Relaxed structures: P-3m1 SiTe2(01-11) on Fm-3m TaN(100)

4 cells of SiTe2(01-11) on 12 of TaN(100), with [10-1-1] along [011]; the film is strained by +3.0% and −1.7% in the plane and −0.9% along its normal. The learned potential PET-MAD placed the film on the substrate, for up to three pairs of terminations. DFT then relaxed up to 6 Å on each side of the interface, with the rest of the substrate held and the rest of the film rigid, and the same atoms of each slab alone.

The interface (72 N, 16 Si, 72 Ta and 32 Te atoms), relaxed in r2SCAN+rVV10:
192
Lattice="9.3095 0 0 0 12.4126 0 0 0 38.4" pbc="T T F"
N 2.826 3.003 7.31
N 5.929 3.003 7.31
N 9.032 3.003 7.31
N 2.826 6.106 7.31
N 5.929 6.106 7.31
N 9.032 6.106 7.31
N 2.826 9.209 7.31
N 5.929 9.209 7.31
N 9.032 9.209 7.31
N 2.826 12.312 7.31
N 5.929 12.312 7.31
N 9.032 12.312 7.31
Ta 1.272 1.448 7.671
Ta 4.376 1.448 7.671
Ta 7.479 1.448 7.671
Ta 1.272 4.551 7.671
Ta 4.376 4.551 7.671
Ta 7.479 4.551 7.671
Ta 1.272 7.654 7.671
Ta 4.376 7.654 7.671
Ta 7.479 7.654 7.671
Ta 1.272 10.757 7.671
Ta 4.376 10.757 7.671
Ta 7.479 10.757 7.671
Ta 2.865 3.025 9.596
Ta 5.969 3.025 9.596
Ta 9.072 3.025 9.596
Ta 2.865 6.128 9.596
Ta 5.969 6.128 9.596
Ta 9.072 6.128 9.596
Ta 2.865 9.231 9.596
Ta 5.969 9.231 9.596
Ta 9.072 9.231 9.596
Ta 2.865 12.334 9.596
Ta 5.969 12.334 9.596
Ta 9.072 12.334 9.596
N 1.314 1.476 9.847
N 4.418 1.476 9.847
N 7.521 1.476 9.847
N 1.314 4.579 9.847
N 4.418 4.579 9.847
N 7.521 4.579 9.847
N 1.314 7.683 9.847
N 4.418 7.683 9.847
N 7.521 7.683 9.847
N 1.314 10.786 9.847
N 4.418 10.786 9.847
N 7.521 10.786 9.847
N 2.802 3.011 11.851
N 5.905 3.011 11.851
N 9.009 3.011 11.851
N 2.802 6.114 11.851
N 5.905 6.114 11.851
N 9.009 6.114 11.851
N 2.802 9.217 11.851
N 5.905 9.217 11.851
N 9.009 9.217 11.851
N 2.802 12.32 11.851
N 5.905 12.32 11.851
N 9.009 12.32 11.851
Ta 1.259 1.462 12.062
Ta 4.362 1.462 12.062
Ta 7.465 1.462 12.062
Ta 1.259 4.565 12.062
Ta 4.362 4.565 12.062
Ta 7.465 4.565 12.062
Ta 1.259 7.668 12.062
Ta 4.362 7.668 12.062
Ta 7.465 7.668 12.062
Ta 1.259 10.771 12.062
Ta 4.362 10.771 12.062
Ta 7.465 10.771 12.062
Ta 9.11 3.173 14.034
Ta 6.023 6.096 14.049
Ta 9.105 9.36 14.031
Ta 2.854 0.07 14.063
Ta 2.898 2.885 14.116
Ta 5.97 3.077 14.089
Ta 9.091 6.061 14.087
Ta 2.83 6.29 14.082
Ta 2.885 9.127 14.106
Ta 5.963 9.249 14.094
Ta 9.05 12.246 14.112
Ta 6.048 12.285 14.05
N 7.573 1.514 14.231
N 4.338 4.612 14.238
N 1.172 1.489 14.261
N 4.566 1.452 14.271
N 1.453 4.584 14.281
N 7.519 4.587 14.333
N 1.19 7.722 14.313
N 4.519 7.662 14.295
N 7.575 7.7 14.266
N 7.504 10.743 14.342
N 1.433 10.806 14.271
N 4.365 10.815 14.252
N 9.056 3.169 16.238
N 9.094 9.381 16.229
N 2.946 2.967 16.338
N 5.9 2.97 16.31
N 2.751 6.173 16.308
N 6.103 6.156 16.299
N 2.97 9.178 16.307
N 5.895 9.176 16.333
N 2.718 12.347 16.27
N 9.065 12.307 16.33
N 6.061 12.36 16.303
N 9.079 6.126 16.373
Ta 4.383 1.248 16.463
Ta 7.644 1.543 16.465
Ta 1.182 1.555 16.484
Ta 1.375 4.547 16.53
Ta 4.415 4.64 16.461
Ta 4.436 7.473 16.524
Ta 7.636 7.802 16.511
Ta 4.389 10.839 16.491
Ta 7.448 4.549 16.584
Ta 1.234 7.813 16.57
Ta 7.452 10.748 16.595
Ta 1.376 10.752 16.569
N 4.495 1.526 18.528
Ta 6.002 3.139 18.542
Ta 3.014 12.32 18.542
N 1.351 1.337 18.588
N 7.558 1.387 18.581
Ta 9.106 2.857 18.566
Ta 2.832 3.1 18.554
Ta 9.098 5.981 18.641
Ta 2.897 6.06 18.61
Ta 5.955 6.144 18.578
N 4.385 7.729 18.621
Ta 2.734 9.237 18.583
Ta 8.976 9.159 18.61
Ta 5.941 9.348 18.622
Ta 6.096 12.254 18.568
N 4.428 4.547 18.689
N 1.308 7.585 18.727
N 7.467 7.609 18.657
N 4.403 10.746 18.719
N 7.71 10.85 18.703
N 1.216 10.867 18.698
N 1.287 4.531 18.772
N 7.576 4.549 18.77
Ta 9.13 12.323 19.457
Te 9.238 2.204 21.305
Si 3.173 2.93 21.332
Si 5.675 5.792 21.308
Si 9.065 8.6 21.257
Te 3.514 0.248 21.361
Te 5.839 3.164 21.401
Te 3.034 5.923 21.43
Te 5.85 9.442 21.419
Te 6.997 12.113 21.38
Te 8.869 6.065 21.474
Te 2.294 9.267 21.504
Si 1.183 11.711 21.592
Te 8.23 9.32 23.611
Te 5.644 6.292 23.85
Te 2.962 3.122 23.946
Te 0.771 12.31 24.069
Si 3.418 0.439 24.538
Si 5.729 3.44 24.524
Si 8.223 6.457 24.57
Te 8.412 3.768 24.742
Si 1.294 9.65 24.671
Te 6.109 0.712 24.786
Te 1.559 6.824 24.804
Te 3.867 10.024 24.78
Te 3.077 0.59 27.172
Te 5.405 3.693 27.172
Te 7.732 6.796 27.172
Te 0.75 9.9 27.172
Si 5.754 1.119 27.411
Si 8.082 4.222 27.411
Si 1.099 7.325 27.411
Si 3.427 10.428 27.411
Te 8.406 1.004 27.528
Te 1.424 4.107 27.528
Te 3.751 7.21 27.528
Te 6.078 10.313 27.528
Si 7.994 0.582 29.983
Si 1.012 3.685 29.983
Si 3.339 6.788 29.983
Si 5.667 9.891 29.983
Te 5.659 1.512 30.092
Te 7.987 4.615 30.092
Te 1.004 7.718 30.092
Te 3.332 10.821 30.092
Te 0.825 1.395 31.091
Te 3.152 4.498 31.091
Te 5.479 7.601 31.091
Te 7.807 10.704 31.091

The strained slab of P-3m1 SiTe2(01-11) alone (16 Si and 32 Te atoms), relaxed in r2SCAN+rVV10:
48
Lattice="9.3095 0 0 0 12.4126 0 0 0 25.6" pbc="T T F"
Te 0.036 11.766 7.208
Te 6 8.334 7.682
Te 0.969 9.248 7.678
Te 1.177 2.832 7.917
Te 5.615 3.681 8.315
Te 2.921 6.343 8.577
Si 1.566 0.506 8.831
Si 8.241 8.379 8.838
Si 5.483 6.169 8.889
Te 3.999 0.041 8.95
Si 3.165 3.88 9.018
Te 8.632 5.929 9.097
Te 7.87 9.434 11.125
Te 0.847 0.2 11.27
Te 5.545 6.401 11.434
Te 3.065 3.27 11.487
Si 3.544 0.423 11.624
Si 8.219 6.499 11.742
Si 5.747 3.595 11.813
Si 1.141 9.804 11.829
Te 6.123 0.859 11.961
Te 8.451 3.861 12.017
Te 1.493 7.072 12.024
Te 3.8 10.158 11.961
Te 3.076 0.729 14.412
Te 5.403 3.832 14.412
Te 7.73 6.935 14.412
Te 0.748 10.038 14.412
Si 5.753 1.258 14.651
Si 8.08 4.361 14.651
Si 1.098 7.464 14.651
Si 3.425 10.567 14.651
Te 8.404 1.143 14.768
Te 1.422 4.246 14.768
Te 3.749 7.349 14.768
Te 6.077 10.452 14.768
Si 7.992 0.72 17.222
Si 1.01 3.823 17.222
Si 3.337 6.927 17.222
Si 5.665 10.03 17.222
Te 5.657 1.65 17.332
Te 7.985 4.753 17.332
Te 1.003 7.857 17.332
Te 3.33 10.96 17.332
Te 0.823 1.534 18.331
Te 3.15 4.637 18.331
Te 5.478 7.74 18.331
Te 7.805 10.843 18.331
